Relaxed point defects in BaTa6O16 (Amm2)

Each is one defect in a periodic cell, named by the atoms that it adds and removes. Nearby atoms may have rearranged, and its site needn't be the most stable one. Unless it was free, the lattice is the bulk crystal's, which may come from another functional.

W in place of one Ta atom (Ba3O48Ta17W, charge -1, atomic moments summing to 1.8 μB), loosely relaxed in r2SCAN:
69
Lattice="-3.8817 -5.1418 7.5622 -3.8817 5.1418 7.5622 -11.6452 0 0" pbc="T T T"
O -11.612 0.043 2.849
O -3.883 0.029 2.83
W -9.704 0 2.904
O -7.799 0.034 2.853
Ta -5.833 -0.001 2.936
Ta -1.933 0.002 2.939
O -13.578 -1.26 4.45
O -5.837 -1.256 4.461
O -9.699 -1.235 4.484
O -13.588 1.268 4.462
O -9.714 1.252 4.498
O -5.826 1.267 4.467
Ta -13.581 -3.225 5.037
Ta -9.696 -3.208 5.032
Ta -5.819 -3.225 5.04
Ta -13.588 3.221 5.041
Ta -9.709 3.199 5.036
Ta -5.827 3.223 5.038
O -11.648 -3.311 5.325
O -7.763 -3.311 5.344
O -3.885 -3.318 5.345
O -11.65 3.309 5.333
O -7.762 3.305 5.33
O -3.884 3.316 5.336
O -11.649 -0.004 6.11
O -7.761 0 6.113
O -3.887 -0.007 6.089
Ta -13.588 0.004 6.177
Ta -9.71 0.012 6.154
Ta -5.827 0.007 6.172
O -13.588 -2.027 6.761
O -9.715 -2.038 6.778
O -5.823 -2.027 6.773
O -13.589 2.023 6.767
O -9.703 2.046 6.792
O -5.818 2.035 6.781
Ba -11.628 -5.128 7.544
Ba -7.777 5.129 7.559
Ba -3.886 5.117 7.556
O -13.594 -0.004 8.218
O -9.691 -0.004 8.237
O -5.832 -0.003 8.232
O -15.537 -1.993 8.772
O -11.65 -2.001 8.775
O -7.77 -2.022 8.765
Ta -13.605 -1.926 8.836
Ta -9.723 -1.899 8.835
Ta -5.839 -1.908 8.84
Ta -13.572 1.941 8.831
O -11.635 1.939 8.799
Ta -9.696 1.908 8.839
Ta -5.811 1.91 8.844
O -15.527 1.968 8.797
O -7.758 1.986 8.787
O -13.594 -3.862 8.896
O -13.566 3.858 8.875
O -9.719 -3.84 9.021
O -5.812 -3.847 9.001
O -9.721 3.839 9.015
O -5.815 3.839 9.014
O -13.591 -1.569 10.747
O -13.579 1.577 10.75
O -9.701 -1.533 10.753
O -5.831 -1.542 10.751
O -9.695 1.541 10.763
O -5.832 1.534 10.756
O -17.467 0.005 13.242
O -13.582 0.004 13.231
O -9.713 0.003 13.255

W in place of one Ta atom (Ba3O48Ta17W, charge -3, atomic moments summing to 1.8 μB), loosely relaxed in r2SCAN:
69
Lattice="-3.8817 -5.1418 7.5622 -3.8817 5.1418 7.5622 -11.6452 0 0" pbc="T T T"
O -11.646 -0.068 2.807
O -7.769 -0.091 2.82
O -3.872 -0.074 2.829
Ta -5.819 -0.055 2.934
Ta -9.707 -0.018 2.925
Ta -1.94 -0.005 2.928
O -5.825 1.235 4.438
O -13.571 1.263 4.44
O -9.716 1.255 4.434
O -13.569 -1.251 4.469
O -9.727 -1.256 4.465
O -5.82 -1.263 4.487
Ta -13.592 -3.217 5.036
Ta -9.696 -3.219 5.04
W -5.822 -3.197 5.114
Ta -13.591 3.242 5.055
Ta -9.702 3.225 5.068
Ta -5.824 3.237 5.062
O -7.784 -3.254 5.205
O -3.861 -3.254 5.203
O -11.647 -3.309 5.304
O -11.649 3.307 5.348
O -7.775 3.266 5.345
O -3.871 3.268 5.345
O -11.648 -0.045 6.103
O -7.768 -0.039 6.098
O -3.876 -0.026 6.098
Ta -13.586 0.001 6.16
Ta -9.708 0.011 6.167
Ta -5.825 0.007 6.153
O -13.573 2.004 6.748
O -9.715 1.99 6.746
O -5.826 2.014 6.748
O -13.602 -2.063 6.794
O -9.696 -2.073 6.788
O -5.814 -2.028 6.823
Ba -7.735 -5.052 7.536
Ba -3.921 -5.03 7.528
Ba -11.632 -5.106 7.562
O -13.584 0.007 8.22
O -9.711 -0.008 8.219
O -5.819 0.022 8.222
O -15.526 1.983 8.744
O -11.648 -1.964 8.798
O -7.765 -1.954 8.809
O -15.525 -1.943 8.829
Ta -9.711 -1.918 8.846
Ta -5.83 -1.874 8.848
Ta -13.583 1.921 8.835
Ta -5.823 1.931 8.831
O -11.653 1.987 8.778
O -7.755 1.963 8.776
Ta -13.589 -1.894 8.85
Ta -9.7 1.874 8.925
O -13.603 3.862 8.931
O -5.824 3.87 8.937
O -13.589 -3.826 9.013
O -9.7 -3.847 9.019
O -5.823 -3.805 9.033
O -9.686 3.839 8.951
O -13.615 1.546 10.726
O -9.706 1.484 10.741
O -5.792 1.556 10.726
O -9.708 -1.563 10.753
O -13.575 -1.537 10.773
O -5.831 -1.506 10.776
O -9.706 -0.063 13.209
O -17.479 -0.003 13.289
O -13.572 -0.01 13.282

W in place of one Ta atom (Ba3O48Ta17W, charge -2, atomic moments summing to 2.6 μB), loosely relaxed in r2SCAN:
69
Lattice="-3.8817 -5.1418 7.5622 -3.8817 5.1418 7.5622 -11.6452 0 0" pbc="T T T"
O -11.652 -0.006 2.836
O -7.759 -0.007 2.84
O -3.884 -0.007 2.825
W -9.705 -0.004 2.894
Ta -5.841 -0.002 2.926
Ta -1.926 -0.002 2.931
O -13.592 -1.263 4.47
O -9.705 -1.251 4.502
O -5.825 -1.261 4.477
O -9.704 1.245 4.497
O -13.59 1.262 4.466
O -5.825 1.26 4.473
Ta -13.586 -3.221 5.038
Ta -9.704 -3.202 5.032
Ta -5.823 -3.222 5.034
Ta -13.587 3.223 5.037
Ta -9.705 3.204 5.031
Ta -5.824 3.224 5.034
O -11.65 -3.305 5.333
O -7.759 -3.304 5.341
O -3.885 -3.313 5.341
O -11.65 3.3 5.332
O -7.76 3.299 5.339
O -3.885 3.309 5.34
O -11.652 -0.001 6.116
Ta -9.71 0.001 6.143
O -7.758 0 6.125
O -3.888 0 6.098
Ta -13.59 0.002 6.175
Ta -5.826 0.001 6.167
O -9.707 -2.052 6.792
O -13.591 -2.03 6.772
O -5.818 -2.041 6.786
O -13.591 2.03 6.77
O -5.818 2.041 6.784
O -9.708 2.05 6.788
Ba -3.88 -5.138 7.557
O -13.596 0.002 8.213
O -9.699 0.002 8.221
O -5.824 0.002 8.222
O -15.534 -1.951 8.818
O -7.764 -1.953 8.809
Ta -13.589 -1.94 8.827
O -11.642 -1.942 8.816
Ta -9.708 -1.904 8.826
Ta -5.825 -1.91 8.833
Ta -13.585 1.942 8.828
O -11.641 1.945 8.822
Ta -9.704 1.907 8.825
Ta -5.82 1.913 8.832
O -15.532 1.952 8.825
O -7.763 1.955 8.815
O -13.581 -3.851 8.862
O -13.582 3.856 8.853
O -9.704 -3.832 8.991
O -5.831 -3.837 8.98
O -9.706 3.836 8.982
O -5.83 3.841 8.972
O -13.584 -1.568 10.75
O -9.7 -1.536 10.759
O -5.831 -1.539 10.758
O -9.7 1.542 10.758
O -5.831 1.544 10.758
O -13.584 1.571 10.752
O -17.467 -0.001 13.244
O -13.581 -0.003 13.23
O -9.712 -0.002 13.255
Ba -15.506 0.004 15.109
Ba -11.67 0.002 15.118

W in place of one Ta atom (Ba3O48Ta17W, atomic moments summing to 0.9 μB), loosely relaxed in r2SCAN:
69
Lattice="-3.8817 -5.1418 7.5622 -3.8817 5.1418 7.5622 -11.6452 0 0" pbc="T T T"
O -3.881 0.043 2.82
O -11.629 0.048 2.861
W -9.703 0.01 2.943
O -7.781 0.047 2.858
Ta -5.826 0.008 2.938
Ta -1.932 0.007 2.94
O -9.708 -1.242 4.401
O -9.706 1.276 4.444
O -13.588 -1.255 4.461
O -5.825 -1.258 4.452
O -13.599 1.27 4.478
O -5.811 1.271 4.47
Ta -13.586 -3.221 5.039
Ta -9.703 -3.232 5.04
Ta -5.821 -3.222 5.043
Ta -13.587 3.227 5.029
Ta -9.705 3.221 5.028
Ta -5.824 3.225 5.03
O -11.645 -3.321 5.341
O -7.766 -3.322 5.34
O -3.882 -3.323 5.344
O -11.649 3.32 5.326
O -7.763 3.321 5.324
O -3.884 3.324 5.329
O -11.648 -0.002 6.07
O -7.767 -0.003 6.062
O -3.882 -0.007 6.09
Ta -13.595 0.012 6.166
Ta -9.713 0.022 6.16
Ta -5.834 0.011 6.164
O -9.707 -2.006 6.736
O -13.59 -2.034 6.776
O -5.825 -2.025 6.762
O -9.705 2.035 6.767
O -5.824 2.041 6.776
O -13.589 2.051 6.787
Ba -15.52 5.133 7.57
Ba -11.663 5.129 7.572
Ba -7.754 5.13 7.564
O -13.581 -0.002 8.236
O -9.704 -0.008 8.215
O -5.835 -0.009 8.225
O -15.523 -2.033 8.749
O -11.652 -2.042 8.738
O -7.768 -2.047 8.742
Ta -13.591 -1.888 8.839
Ta -9.71 -1.913 8.829
Ta -5.828 -1.914 8.83
Ta -13.583 1.915 8.849
Ta -5.819 1.908 8.845
O -15.528 1.951 8.773
O -11.642 1.96 8.767
O -7.765 1.971 8.768
Ta -9.702 1.907 8.851
O -9.722 -3.854 8.984
O -5.806 -3.852 8.995
O -9.714 3.833 9.014
O -5.813 3.833 9.021
O -13.589 -3.856 9.083
O -13.589 3.838 9.066
O -13.583 -1.521 10.742
O -9.705 -1.541 10.732
O -5.829 -1.538 10.738
O -13.583 1.538 10.757
O -9.701 1.538 10.756
O -5.829 1.54 10.758
O -17.469 0.005 13.26
O -13.591 0.005 13.256
O -9.7 0.003 13.258

W in place of one Ta atom (Ba3O48Ta17W, charge +1), loosely relaxed in r2SCAN:
69
Lattice="-3.8817 -5.1418 7.5622 -3.8817 5.1418 7.5622 -11.6452 0 0" pbc="T T T"
O -3.874 -0.003 2.822
O -11.585 -0.005 2.86
O -7.822 -0.001 2.861
Ta -1.931 -0.001 2.95
W -9.692 0.001 2.956
Ta -5.791 -0.001 2.951
O -9.708 -1.252 4.414
O -9.71 1.251 4.412
O -13.576 -1.262 4.461
O -5.839 -1.263 4.452
O -13.576 1.262 4.46
O -5.839 1.262 4.452
Ta -13.588 -3.232 5.035
Ta -9.703 -3.239 5.038
Ta -5.82 -3.23 5.036
Ta -13.59 3.231 5.037
Ta -9.707 3.24 5.042
Ta -5.822 3.227 5.038
O -11.643 -3.32 5.327
O -7.767 -3.325 5.328
O -3.884 -3.319 5.327
O -11.646 3.323 5.33
O -7.768 3.328 5.331
O -3.885 3.323 5.329
O -11.648 0 6.056
O -7.772 0 6.05
O -3.885 -0.001 6.064
Ta -13.601 -0.001 6.172
Ta -9.716 -0.003 6.185
Ta -5.836 -0.002 6.173
O -9.708 -2.016 6.747
O -9.707 2.014 6.745
O -13.588 -2.035 6.777
O -5.828 -2.028 6.766
O -13.588 2.033 6.775
O -5.827 2.026 6.764
Ba -11.674 -5.137 7.556
Ba -7.76 -5.137 7.561
O -13.582 0 8.247
O -9.711 -0.001 8.233
O -5.832 0 8.235
O -7.768 -2.057 8.744
O -15.523 -2.035 8.748
O -11.652 -2.045 8.74
O -15.522 2.04 8.743
O -11.65 2.044 8.734
O -7.767 2.06 8.739
Ta -13.591 -1.893 8.846
Ta -9.706 -1.911 8.848
Ta -5.826 -1.911 8.843
Ta -13.587 1.898 8.844
Ta -9.703 1.912 8.845
Ta -5.823 1.912 8.84
O -9.736 -3.851 9.025
O -5.792 -3.851 9.029
O -9.738 3.851 9.023
O -5.794 3.851 9.026
O -13.588 -3.855 9.11
O -13.585 3.856 9.105
O -13.584 -1.532 10.75
O -9.71 -1.537 10.742
O -5.826 -1.538 10.745
O -13.582 1.531 10.747
O -9.707 1.538 10.74
O -5.825 1.538 10.743
O -17.465 0.001 13.255
O -13.592 0.001 13.258
O -9.703 0.001 13.258
Ba -19.38 0.003 15.115

Ru in place of one Ta atom (Ba3O48RuTa17, charge -3), loosely relaxed in r2SCAN:
69
Lattice="-3.8817 -5.1418 7.5622 -3.8817 5.1418 7.5622 -11.6452 0 0" pbc="T T T"
Ba -7.776 0.006 0.026
Ba -3.893 0 0.004
Ba -11.623 0.008 0.051
O -7.72 -0.008 2.846
O -3.886 -0.009 2.804
O -11.693 -0.006 2.85
Ru -9.704 -0.007 2.862
Ta -5.872 -0.002 2.922
Ta -1.898 -0.002 2.937
O -13.614 -1.264 4.483
O -9.702 -1.267 4.486
O -5.807 -1.265 4.486
O -13.613 1.266 4.479
O -9.701 1.259 4.482
O -5.806 1.265 4.482
Ta -9.704 -3.185 5.028
Ta -5.822 -3.22 5.035
Ta -9.706 3.183 5.024
Ta -5.823 3.221 5.035
Ta -13.586 -3.214 5.052
Ta -13.587 3.217 5.052
O -11.655 -3.309 5.337
O -7.752 -3.311 5.342
O -11.655 3.306 5.333
O -7.753 3.307 5.339
O -3.886 -3.323 5.354
O -3.886 3.321 5.353
O -11.653 0 6.13
Ta -9.712 -0.001 6.067
O -7.754 0.001 6.143
O -3.891 0.001 6.127
Ta -13.591 0.004 6.186
Ta -5.83 0.001 6.159
O -9.705 -2.062 6.783
O -13.593 -2.03 6.773
O -5.819 -2.045 6.788
O -13.592 2.032 6.77
O -5.819 2.047 6.787
O -9.706 2.061 6.78
O -13.598 0.004 8.205
O -9.695 0.001 8.186
O -5.825 0.002 8.217
O -13.578 -3.833 8.811
Ta -13.585 -1.959 8.844
O -15.54 -1.924 8.824
O -11.633 -1.907 8.821
Ta -9.707 -1.889 8.818
O -7.763 -1.917 8.808
Ta -5.822 -1.908 8.842
O -15.539 1.921 8.836
O -11.633 1.907 8.832
Ta -9.707 1.891 8.814
O -7.763 1.918 8.817
Ta -5.821 1.911 8.84
Ta -13.584 1.962 8.848
O -13.58 3.838 8.791
O -9.691 -3.821 8.976
O -5.845 -3.828 8.973
O -9.695 3.824 8.966
O -5.841 3.832 8.964
O -13.585 -1.553 10.75
O -9.69 -1.538 10.759
O -5.838 -1.546 10.765
O -9.69 1.544 10.759
O -13.585 1.556 10.754
O -5.84 1.553 10.766
O -17.471 0 13.242
O -13.584 -0.004 13.232
O -9.705 -0.001 13.257

Ru in place of one Ta atom (Ba3O48RuTa17, charge -1, atomic moments summing to 1.9 μB), loosely relaxed in r2SCAN:
69
Lattice="-3.8817 -5.1418 7.5622 -3.8817 5.1418 7.5622 -11.6452 0 0" pbc="T T T"
Ba -11.635 0.003 0.028
Ba -3.88 0.002 0.004
O -3.884 -0.005 2.826
O -11.624 -0.004 2.853
Ru -9.702 0 2.91
O -7.786 0.001 2.851
Ta -5.848 0 2.941
Ta -1.914 0 2.952
O -13.593 -1.263 4.469
O -5.827 -1.262 4.469
O -9.702 -1.244 4.484
O -9.704 1.243 4.485
O -13.591 1.263 4.469
O -5.825 1.262 4.469
Ta -13.585 -3.224 5.044
Ta -9.703 -3.201 5.029
Ta -5.822 -3.226 5.041
Ta -13.587 3.223 5.043
Ta -9.705 3.199 5.028
Ta -5.824 3.224 5.04
O -11.649 -3.321 5.323
O -7.759 -3.32 5.334
O -3.884 -3.324 5.338
O -11.65 3.323 5.325
O -7.76 3.321 5.335
O -3.885 3.327 5.337
O -11.656 -0.001 6.124
Ta -9.716 -0.001 6.114
O -7.756 0.001 6.126
O -3.888 0 6.097
Ta -13.594 -0.001 6.194
Ta -5.835 -0.001 6.17
O -13.593 -2.038 6.769
O -9.709 -2.043 6.768
O -5.818 -2.036 6.775
O -13.592 2.037 6.768
O -9.709 2.043 6.767
O -5.817 2.037 6.774
Ba -11.657 -5.132 7.574
O -13.599 0 8.224
O -9.68 0 8.229
O -5.839 0 8.237
O -15.537 -1.978 8.774
O -11.637 -1.973 8.764
O -7.764 -2.02 8.753
Ta -13.587 -1.949 8.844
Ta -9.706 -1.896 8.833
Ta -5.823 -1.91 8.845
Ta -9.705 1.896 8.832
Ta -5.821 1.911 8.844
O -15.536 1.979 8.773
Ta -13.584 1.95 8.843
O -11.636 1.967 8.766
O -7.764 2.023 8.751
O -13.585 -3.856 8.903
O -13.581 3.856 8.9
O -9.713 -3.84 9.016
O -5.816 -3.843 9.018
O -9.72 3.84 9.014
O -5.816 3.843 9.015
O -13.581 -1.565 10.743
O -13.581 1.567 10.743
O -9.694 -1.541 10.751
O -5.841 -1.541 10.753
O -9.69 1.543 10.751
O -5.842 1.543 10.752
O -17.47 0 13.245
O -13.583 0 13.236
O -9.706 0 13.256

Ru in place of one Ta atom (Ba3O48RuTa17, charge +1, atomic moments summing to 1.9 μB), loosely relaxed in r2SCAN:
69
Lattice="-3.8817 -5.1418 7.5622 -3.8817 5.1418 7.5622 -11.6452 0 0" pbc="T T T"
O -3.874 0.005 2.838
O -11.567 0.006 2.895
Ru -9.696 0.008 2.949
O -7.844 0.005 2.902
Ta -5.788 0.001 2.95
Ta -1.936 -0.001 2.957
O -9.712 -1.219 4.415
O -9.707 1.25 4.444
O -13.568 -1.261 4.465
O -5.847 -1.262 4.453
O -13.584 1.263 4.469
O -5.83 1.264 4.458
Ta -13.586 -3.232 5.031
Ta -9.703 -3.24 5.035
Ta -5.821 -3.233 5.037
Ta -13.587 3.231 5.027
Ta -9.705 3.224 5.026
Ta -5.824 3.229 5.029
O -11.644 -3.315 5.322
O -7.768 -3.319 5.327
O -3.883 -3.315 5.33
O -11.647 3.326 5.318
O -7.765 3.332 5.325
O -3.885 3.326 5.325
O -11.652 -0.006 6.069
Ta -9.717 0.017 6.144
O -7.768 -0.01 6.057
O -3.885 -0.011 6.07
Ta -13.596 0.006 6.18
Ta -5.838 0.003 6.172
O -9.71 -2.008 6.733
O -9.706 2.022 6.749
O -13.594 -2.038 6.783
O -5.821 -2.029 6.768
O -13.593 2.042 6.778
O -5.823 2.027 6.767
Ba -15.51 5.136 7.568
Ba -11.668 5.129 7.569
Ba -7.755 5.139 7.561
O -9.698 -0.003 8.233
O -5.844 -0.005 8.241
O -13.583 0.006 8.25
O -11.653 -2.069 8.738
O -7.771 -2.112 8.735
O -15.526 2.028 8.747
O -11.642 2.038 8.734
O -7.766 2.079 8.733
O -15.523 -2.058 8.756
Ta -13.592 -1.891 8.839
Ta -9.711 -1.911 8.831
Ta -5.832 -1.916 8.833
Ta -13.579 1.927 8.843
Ta -9.699 1.91 8.845
Ta -5.818 1.913 8.838
O -9.755 -3.861 9.032
O -5.775 -3.859 9.04
O -9.74 3.852 9.037
O -5.789 3.851 9.042
O -13.587 -3.868 9.094
O -13.588 3.873 9.054
O -13.579 -1.533 10.74
O -9.701 -1.541 10.73
O -5.839 -1.537 10.736
O -9.696 1.535 10.741
O -5.837 1.535 10.743
O -13.58 1.554 10.743
O -17.467 0.003 13.25
O -13.595 0.003 13.248
O -9.7 0.003 13.257

Ru in place of one Ta atom (Ba3O48RuTa17, charge +3, atomic moments summing to 1.8 μB), loosely relaxed in r2SCAN:
69
Lattice="-3.8817 -5.1418 7.5622 -3.8817 5.1418 7.5622 -11.6452 0 0" pbc="T T T"
O -3.848 -0.002 2.846
O -11.499 -0.001 2.931
Ru -9.679 -0.014 2.955
O -7.897 -0.011 2.956
Ta -5.712 -0.009 2.957
Ta -1.929 -0.01 2.955
O -9.712 -1.243 4.429
O -9.705 1.221 4.434
O -13.544 -1.271 4.461
O -5.859 -1.272 4.451
O -13.545 1.25 4.464
O -5.862 1.251 4.453
Ta -9.699 -3.258 5.03
Ta -13.58 -3.249 5.015
Ta -5.817 -3.247 5.02
Ta -13.581 3.226 5.018
Ta -9.697 3.23 5.028
Ta -5.818 3.224 5.025
O -11.64 -3.321 5.331
O -7.762 -3.325 5.334
O -3.877 -3.312 5.327
O -11.639 3.299 5.329
O -7.763 3.308 5.335
O -3.879 3.292 5.327
O -11.647 -0.015 6.082
O -7.771 -0.019 6.063
O -3.883 -0.014 6.061
Ta -13.6 -0.009 6.169
Ta -9.719 -0.009 6.161
Ta -5.842 -0.011 6.166
O -9.706 -2.027 6.741
O -9.703 2.007 6.74
O -13.592 -2.05 6.777
O -5.816 -2.037 6.764
O -13.59 2.029 6.775
O -5.815 2.014 6.762
Ba -11.663 5.123 7.544
Ba -7.744 5.134 7.55
O -13.578 -0.011 8.244
O -9.686 -0.009 8.241
O -5.846 -0.011 8.238
O -7.763 -2.154 8.712
O -15.516 -2.066 8.726
O -11.648 -2.069 8.714
O -15.512 2.053 8.725
O -11.645 2.068 8.71
O -7.759 2.138 8.711
Ta -13.587 -1.906 8.847
Ta -9.703 -1.917 8.844
Ta -5.827 -1.921 8.838
Ta -13.575 1.877 8.847
Ta -9.692 1.899 8.845
Ta -5.816 1.9 8.838
O -13.57 -3.881 9.109
O -9.78 -3.87 9.065
O -5.737 -3.868 9.059
O -5.737 3.848 9.064
O -13.58 3.859 9.116
O -9.772 3.852 9.067
O -13.579 -1.553 10.739
O -9.692 -1.543 10.73
O -5.832 -1.542 10.73
O -13.574 1.529 10.74
O -9.691 1.518 10.728
O -5.831 1.517 10.729
O -17.46 -0.011 13.227
O -13.589 -0.012 13.244
O -9.693 -0.01 13.243
Ba -19.373 -0.002 15.096

Ru in place of one Ta atom (Ba3O48RuTa17, charge -2, atomic moments summing to 0.9 μB), loosely relaxed in r2SCAN:
69
Lattice="-3.8817 -5.1418 7.5622 -3.8817 5.1418 7.5622 -11.6452 0 0" pbc="T T T"
Ba -11.622 0.002 0.04
Ba -7.766 0.003 0.021
O -3.884 0.009 2.817
O -11.67 0.011 2.856
Ru -9.703 0.003 2.886
O -7.739 0.011 2.857
Ta -5.864 0.004 2.927
Ta -1.903 0.002 2.94
O -13.604 -1.262 4.473
O -5.809 -1.26 4.474
O -9.702 -1.247 4.483
O -13.608 1.267 4.478
O -9.7 1.26 4.492
O -5.802 1.266 4.48
Ta -13.583 -3.221 5.045
Ta -9.699 -3.191 5.025
Ta -5.817 -3.223 5.037
Ta -13.585 3.221 5.042
Ta -9.701 3.191 5.021
Ta -5.819 3.225 5.034
O -11.649 -3.315 5.332
O -7.752 -3.314 5.337
O -3.881 -3.322 5.349
O -11.651 3.316 5.327
O -7.752 3.315 5.333
O -3.882 3.325 5.346
O -11.652 0.001 6.139
Ta -9.712 0.006 6.089
O -7.751 0.003 6.143
O -3.888 -0.001 6.126
Ta -13.594 0.002 6.186
Ta -5.832 0.002 6.163
O -13.587 -2.033 6.77
O -9.705 -2.046 6.772
O -5.816 -2.037 6.78
O -13.587 2.036 6.771
O -5.815 2.045 6.785
O -9.705 2.058 6.782
Ba -7.767 -5.139 7.561
O -13.598 -0.001 8.213
O -9.68 -0.001 8.207
O -5.829 -0.002 8.228
O -15.535 -1.957 8.799
Ta -13.581 -1.95 8.837
O -7.76 -1.976 8.78
O -11.631 -1.937 8.795
Ta -9.701 -1.89 8.819
Ta -5.817 -1.909 8.837
O -15.534 1.933 8.814
O -11.629 1.914 8.813
Ta -9.701 1.893 8.823
Ta -5.815 1.909 8.84
Ta -13.579 1.956 8.839
O -7.759 1.951 8.796
O -13.574 3.84 8.848
O -13.575 -3.844 8.863
O -9.698 -3.83 8.991
O -5.829 -3.838 8.989
O -9.696 3.828 8.995
O -5.831 3.834 8.991
O -13.582 -1.555 10.743
O -13.581 1.567 10.748
O -9.685 -1.539 10.752
O -5.837 -1.542 10.755
O -9.684 1.542 10.758
O -5.836 1.545 10.761
O -17.465 0.001 13.244
O -13.582 0.003 13.231
O -9.7 0.001 13.258

Ru in place of one Ta atom (Ba3O48RuTa17, charge +2, atomic moments summing to 0.9 μB), loosely relaxed in r2SCAN:
69
Lattice="-3.8817 -5.1418 7.5622 -3.8817 5.1418 7.5622 -11.6452 0 0" pbc="T T T"
O -3.878 0.001 2.842
O -11.508 -0.001 2.934
O -7.904 -0.002 2.943
Ru -9.703 0 2.955
Ta -5.767 0.001 2.955
Ta -1.982 0 2.957
O -5.863 -1.264 4.448
O -9.712 -1.233 4.427
O -9.709 1.23 4.43
O -5.865 1.263 4.449
O -13.548 -1.261 4.456
O -13.549 1.26 4.458
Ta -13.585 -3.236 5.018
Ta -9.702 -3.244 5.033
Ta -5.82 -3.236 5.027
Ta -13.589 3.233 5.02
Ta -9.704 3.242 5.034
Ta -5.823 3.234 5.028
O -11.644 -3.319 5.315
O -7.766 -3.323 5.323
O -3.882 -3.31 5.32
O -11.646 3.322 5.32
O -7.767 3.328 5.329
O -3.885 3.314 5.324
O -7.771 -0.005 6.045
O -3.884 -0.002 6.043
O -11.648 -0.002 6.063
Ta -13.596 -0.002 6.175
Ta -9.715 -0.002 6.163
Ta -5.836 -0.003 6.173
O -9.711 -2.014 6.743
O -9.708 2.012 6.742
O -13.593 -2.039 6.778
O -5.82 -2.024 6.768
O -13.592 2.037 6.777
O -5.82 2.019 6.765
O -13.584 0 8.248
O -9.682 0 8.247
O -5.855 -0.001 8.247
O -7.769 -2.162 8.732
O -11.652 -2.065 8.739
O -15.519 2.066 8.746
O -11.648 2.073 8.731
O -7.764 2.165 8.724
O -15.523 -2.06 8.752
Ta -13.592 -1.897 8.837
Ta -9.708 -1.91 8.837
Ta -5.832 -1.915 8.834
Ta -13.579 1.897 8.835
Ta -9.695 1.912 8.835
Ta -5.818 1.914 8.83
O -13.584 -3.875 9.102
O -9.786 -3.865 9.059
O -5.744 -3.864 9.063
O -13.588 3.875 9.102
O -9.783 3.865 9.059
O -5.744 3.864 9.063
O -13.581 -1.55 10.741
O -9.694 -1.536 10.731
O -5.845 -1.534 10.731
O -13.577 1.548 10.739
O -9.691 1.535 10.728
O -5.843 1.532 10.728
O -17.467 0.001 13.244
O -13.594 0.001 13.255
O -9.7 0.002 13.257
Ba -15.541 0.002 15.103
Ba -11.637 0.006 15.107
Ba -7.756 0.011 15.098

Ru in place of one Ta atom (Ba3O48RuTa17, atomic moments summing to 2.8 μB), loosely relaxed in r2SCAN:
69
Lattice="-3.8817 -5.1418 7.5622 -3.8817 5.1418 7.5622 -11.6452 0 0" pbc="T T T"
O -11.629 -0.256 2.827
O -3.865 -0.184 2.841
O -7.762 -0.254 2.884
Ta -1.929 -0.024 2.941
Ta -9.684 -0.101 2.955
Ta -5.805 -0.064 2.971
O -13.575 1.258 4.435
O -9.713 1.327 4.379
O -13.58 -1.245 4.515
O -5.825 1.237 4.469
O -5.805 -1.264 4.55
O -9.715 -1.178 4.695
Ta -13.58 -3.215 5.005
Ta -5.819 3.233 5.019
Ta -9.695 3.345 4.971
Ta -9.694 -3.156 5.095
Ta -5.802 -3.226 5.065
Ta -13.567 3.25 5.067
O -7.737 -3.318 5.236
O -11.662 -3.32 5.25
O -11.629 3.337 5.316
O -7.762 3.332 5.299
O -3.88 3.334 5.325
O -3.866 -3.326 5.377
O -3.882 0.008 6.139
O -11.599 0.125 6.124
O -7.801 0.101 6.131
Ru -9.751 0.332 6.095
Ta -13.657 0.022 6.167
Ta -5.91 0.001 6.186
O -13.583 2.037 6.743
O -5.869 -2.065 6.806
O -13.545 -2.044 6.792
O -5.819 2.026 6.756
O -9.702 2.144 6.755
O -9.691 -2.647 6.968
Ba -15.515 -5.099 7.571
Ba -11.586 -4.924 7.574
Ba -7.803 -4.937 7.57
O -9.698 -0.04 8.09
O -13.6 0.014 8.226
O -5.799 -0.002 8.24
O -15.518 -2.063 8.739
O -7.755 1.88 8.729
O -15.511 1.99 8.747
O -11.646 -2.027 8.776
O -7.747 -2.035 8.802
Ta -13.584 -1.886 8.823
Ta -9.697 -1.891 8.807
Ta -13.537 1.939 8.841
O -11.614 1.868 8.761
Ta -5.785 1.955 8.799
Ta -5.811 -1.874 8.879
Ta -9.659 1.904 8.867
O -9.694 3.825 8.94
O -13.523 3.88 8.89
O -5.862 3.866 8.92
O -5.794 -3.831 9.1
O -13.572 -3.829 9.187
O -9.719 -3.818 9.26
O -9.698 -1.508 10.743
O -13.598 -1.4 10.709
O -5.855 1.59 10.726
O -13.585 1.728 10.737
O -5.794 -1.506 10.769
O -9.638 1.577 10.754
O -13.578 0.025 13.199
O -17.449 0.006 13.271
O -9.707 0.004 13.273
